Relaxed structures from a DFT study of a free-standing (110) film of 3 cation layers cut from non-polar orthorhombic (Pbcn) HfO2; indexed on a 4.9 × 5.7 × 5.2 Å cell, bare

They can include metastable forms, forms that only their symmetry keeps from distorting, and reference structures, such as a clean host or a free molecule. Many lattices were held, and may come from another functional. Learned potentials proposed many of the starting structures, and made any amorphous part.

A film (12 Hf and 24 O atoms), relaxed in r2SCAN+rVV10:
36
Lattice="5.2045 0 0 0 7.5226 0 0 0 23.8" pbc="T T F"
O 0.26 0.629 7.023
O 2.325 4.397 7.022
O 4.822 3.54 7.626
O 2.97 7.301 7.627
Hf 3.986 1.685 7.708
Hf 3.807 5.446 7.708
O 2.172 2.085 8.643
O 0.414 5.847 8.647
Hf 1.272 0.162 8.714
Hf 1.317 3.924 8.714
O 4.783 1.247 9.465
O 3.011 5.006 9.465
O 2.185 0.097 10.638
O 0.406 3.856 10.638
Hf 3.862 1.101 11.318
Hf 3.933 4.863 11.318
O 3.004 2.928 11.445
O 4.793 6.689 11.444
O 0.401 1.511 12.356
O 2.19 5.272 12.356
Hf 1.261 3.338 12.482
Hf 1.332 7.1 12.482
O 3.01 0.581 13.162
O 4.788 4.345 13.162
O 2.183 3.194 14.335
O 0.411 6.953 14.335
Hf 3.922 0.516 15.086
Hf 3.877 4.276 15.086
O 4.78 2.354 15.153
O 3.022 6.115 15.157
Hf 1.387 2.754 16.092
Hf 1.208 6.515 16.092
O 2.224 0.899 16.173
O 0.371 4.661 16.175
O 4.934 0.049 16.777
O 2.869 3.804 16.778
